Relaxed surfaces of BaPbAl4B4O14 (Amm2)

Miller indices refer to the conventional cell with roughly a = 5.6 Å, b = 11.6 Å, c = 8.6 Å. A slab's termination, or an adsorbate's site, needn't be the most stable one. Unless it was free, the lattice is the bulk crystal's, which may come from another functional.

A (111) slab (12 Al, 12 B, 3 Ba, 42 O and 3 Pb atoms), relaxed in r2SCAN with the first 36 atoms held:
72
Lattice="7.23 0 0 2.0921 8.9015 0 0 0 30.2532" pbc="T T F"
O 2.025 1.018 12.262
O 4.347 5.481 12.253
O 2.322 7.566 12.389
O 4.411 0.662 12.55
B 3.073 0.348 12.804
Al 0.451 0.379 12.779
B 4.119 4.444 13.091
Al 6.78 4.401 13.126
O 2.785 4.126 13.349
O 5.178 3.773 13.634
O 7.01 6.099 13.576
O 4.99 8.206 13.648
O 7.894 3.355 13.972
B 2.006 3.225 14.078
O 0.23 0.402 14.537
Al 5.905 7.048 14.585
Pb 1.918 6.794 14.791
O 2.527 2.242 14.873
Ba 5.137 1.662 15.342
O 4.663 6.062 15.383
Al 1.29 1.232 15.69
O 7.01 7.837 15.724
B 5.185 5.088 16.171
O 6.519 4.916 16.31
O 2.255 0.1 16.605
O 2.025 4.539 16.615
O 7.459 2.185 16.742
O 4.411 4.183 16.903
Al 7.681 3.9 17.132
B 3.073 3.869 17.157
B 4.119 7.965 17.444
Al 6.78 7.922 17.479
O 2.785 7.646 17.701
O 4.918 0.719 17.928
O 2.898 2.826 18.001
O 5.178 7.294 17.987
O 5.6 0.511 7.505
B 4.808 0.138 8.546
O 5.577 8.688 8.513
Al 6.938 0.759 8.661
O 3.235 8.742 8.803
O 7.244 2.405 9.201
B 4.439 8.315 9.228
O 5.563 0.129 9.744
O 2.239 5.665 10.33
O 4.563 7.485 10.331
Pb 2.21 3.523 10.392
Al 6.424 2.828 10.619
O 4.702 2.519 10.954
Ba 7.161 6.856 10.968
Al 3.352 6.594 11.29
O 7.103 4.197 11.401
B 5.108 1.506 11.764
O 6.514 1.471 11.92
O 7.915 6.831 18.339
B 2.08 6.844 18.504
O 7.356 4.11 18.851
Al 3.812 1.678 18.997
Pb 6.927 1.55 19.261
O 2.493 5.865 19.365
Al 8.005 5.474 19.628
O 2.583 0.799 19.911
O 4.987 2.542 19.941
Ba 4.868 4.974 20.04
O 8.85 8.327 20.477
O 7.156 5.994 20.999
B 4.843 8.878 20.991
O 6.068 8.535 21.448
Al 7.501 7.632 21.541
B 2.408 8.174 21.644
O 3.761 8.336 21.683
O 8.859 7.753 22.679

A (102) slab (16 Al, 16 B, 4 Ba, 56 O and 4 Pb atoms), relaxed in r2SCAN with the first 57 atoms held:
96
Lattice="9.1441 0 0 1.7734 8.9705 0 0 0 31.8435" pbc="T T F"
O 6.264 5.147 12.279
B 9.876 6.413 12.359
B 8.206 8.444 12.359
O 3.338 0.695 12.525
O 1.329 3.14 12.525
B 7.319 4.311 12.648
B 5.649 6.344 12.648
O 9.264 7.612 12.733
Pb 3.865 3.176 12.834
O 6.294 0.577 13.129
O 1.787 6.063 13.129
O 8.157 4.565 13.698
O 6.06 7.117 13.698
Al 9.423 3.318 13.941
Al 5.082 8.601 13.941
O 8.737 1.714 14.254
O 3.376 8.239 14.254
Al 7.018 1.37 14.51
Al 2.705 6.619 14.51
O 6.036 2.833 14.73
O 3.949 5.372 14.73
O 4.072 0.377 15.323
O 1.16 3.921 15.323
Ba 8.124 6.675 15.406
O 2.837 2.331 15.694
B 6.448 3.596 15.774
B 4.779 5.628 15.774
O 7.046 0.324 15.94
O 1.684 6.849 15.94
B 3.892 1.495 16.063
B 2.221 3.528 16.063
O 5.836 4.795 16.148
Pb 0.437 0.359 16.249
O 7.503 3.247 16.544
O 4.64 6.731 16.544
O 4.729 1.749 17.113
O 2.633 4.3 17.113
Al 5.995 0.501 17.356
Al 1.655 5.784 17.356
O 9.093 5.423 17.669
O 7.083 7.868 17.669
Al 8.422 3.802 17.925
Al 5.364 7.525 17.925
O 2.608 0.016 18.145
O 0.522 2.556 18.145
O 6.876 1.105 18.738
O 2.418 6.532 18.738
Ba 4.697 3.859 18.821
O 10.327 8.485 19.109
B 3.021 0.78 19.189
B 1.351 2.812 19.189
O 7.401 4.033 19.355
O 5.392 6.478 19.355
B 7.938 0.712 19.478
B 2.238 7.649 19.478
O 2.409 1.979 19.563
Pb 7.927 6.514 19.664
O 1.075 0.883 9.278
B 9.262 1.83 9.61
B 3.591 8.732 9.61
O 9.624 3.107 9.813
O 4.915 8.838 9.813
O 7.987 1.371 9.937
O 2.894 7.57 9.937
O 5.044 1.968 10.764
Al 6.722 2.138 10.809
O 2.909 4.567 10.764
Al 3.401 6.18 10.809
Al 4.272 0.392 11.022
Al 1.213 4.115 11.022
O 9.519 5.656 11.304
O 7.395 8.241 11.304
O 7.464 3.157 11.949
O 4.545 6.71 11.949
Ba 0.602 0.494 12.193
O 4.099 0.436 19.913
O 1.222 3.937 19.913
O 8.365 1.462 20.535
O 3.056 7.923 20.535
Al 7.401 2.956 20.805
Al 4.335 6.687 20.805
O 5.756 2.442 21.124
O 3.512 5.173 21.124
Al 4.913 0.89 21.424
Al 1.826 4.647 21.424
O 9.61 5.738 21.832
O 7.493 8.314 21.832
O 8.189 3.822 22.099
O 5.338 7.292 22.099
B 8.406 5.171 22.152
B 6.703 7.244 22.152
Ba 1.378 1.133 22.297
O 7.262 5.967 22.345
O 3.842 1.36 22.697
O 2.079 3.506 22.697
Pb 4.245 3.488 23.069

A (142) slab (20 Al, 20 B, 5 Ba, 70 O and 5 Pb atoms), relaxed in r2SCAN with the first 44 atoms held:
120
Lattice="9.1441 0 0 2.7926 13.8514 0 0 0 26.7077" pbc="T T F"
B 8.458 1.467 11.336
Al 2.158 7.086 11.357
O 5.091 12.616 11.395
Al 3.209 10.031 11.709
O 0.151 0.473 11.761
Ba 8.628 9.156 11.913
O 7.403 1.969 12.099
O 6.564 10.913 12.065
O 5.144 8.042 12.157
O 2.188 8.658 12.173
O 2.921 5.846 12.323
O 1.458 3.003 12.435
O 5.895 5.229 12.373
O 9.767 11.947 12.394
Pb 8.431 4.93 12.459
O 7.88 13.441 12.727
Al 4.845 3.862 12.782
O 2.925 1.283 13.144
Al 5.867 6.813 13.168
B 8.71 12.454 13.153
B 6.787 1.803 13.341
O 3.88 10.551 13.264
B 1.87 2.101 13.361
B 2.741 5.301 13.548
O 7.587 7.122 13.464
O 5.726 2.599 13.606
Al 5.586 10.92 13.569
Al 3.844 0.014 13.92
O 3.579 4.307 13.972
Ba 2.911 12.99 14.125
O 7.199 0.896 14.277
O 1.686 5.804 14.311
O 8.571 11.877 14.368
O 5.615 12.493 14.384
O 6.349 9.681 14.535
O 1.258 1.93 14.605
O 4.885 6.838 14.646
O 9.323 9.063 14.584
Pb 2.714 8.764 14.67
O 8.515 3.424 14.939
Al 8.272 7.696 14.994
B 9.345 2.437 15.365
O 6.353 5.117 15.355
Al 9.295 10.647 15.379
O 7.78 10.502 7.929
O 10.801 11.202 7.939
O 3.097 4.756 8.039
O 5.607 8.284 8.105
Pb 4.848 10.354 8.197
Al 9.56 10.083 8.318
O 10.276 8.495 8.418
O 10.276 6.108 8.462
O 7.649 7.156 8.664
B 2.046 4.921 8.773
B 1.753 7.376 8.807
B 6.616 7.979 8.926
O 5.949 2.839 9.095
Al 11.299 12.304 9.141
O 3.638 13.101 9.085
B 7.687 10.93 9.226
Ba 5.011 5.329 9.432
Al 8.797 6.182 9.523
Al 7.517 3.138 9.573
O 2.784 7.264 9.705
O 6.546 11.553 9.744
O 1.641 4.287 9.913
O 7.876 4.765 9.916
O 8.826 10.625 9.921
O 8.656 2.004 10.105
O 2.473 1.432 10.187
O 10.031 13.037 10.188
Pb 4.836 1.229 10.327
O 6.537 8.388 10.299
Al 1.442 0.051 10.502
O 4.473 9.62 10.514
O 11.386 11.275 10.83
Al 2.366 3.027 10.904
O 9.543 6.751 11.034
B 5.373 8.686 10.999
B 6.065 11.733 11.097
B 10.294 12.127 11.143
O 4.097 3.319 11.265
O 4.568 0.512 15.474
B 1.188 5.651 15.559
B 5.348 6.003 15.616
B 6.107 9.059 15.717
O 11.051 10.885 15.681
Al 6.268 0.904 15.811
O 9.203 6.419 15.873
Al 7.248 3.843 16.206
O 6.995 8.091 16.156
Ba 3.699 2.975 16.409
O 4.952 9.388 16.397
O 6.224 2.484 16.529
O 1.526 4.769 16.541
O 9.206 1.903 16.61
O 2.572 7.347 16.696
O 9.863 13.465 16.693
O 4.727 6.079 16.909
O 3.471 12.933 16.872
O 8.619 10.482 16.992
Al 1.065 0.672 17.242
Al 2.649 11.457 17.203
Pb 6.476 12.794 17.18
B 3.654 6.847 17.404
Al 9.326 5.454 17.533
O 7.851 4.645 17.64
O 2.643 0.985 17.704
B 4.823 9.733 17.8
B 9.394 12.839 17.803
B 9.593 10.398 17.936
O 3.646 10.367 18.065
O 10.247 11.674 18.213
Al 1.825 7.761 18.347
O 10.144 9.292 18.445
O 8.289 13.101 18.464
O 5.784 9.418 18.648
O 9.709 6.616 18.715
O 3.518 7.121 18.736
Ba 6.735 7.255 18.716
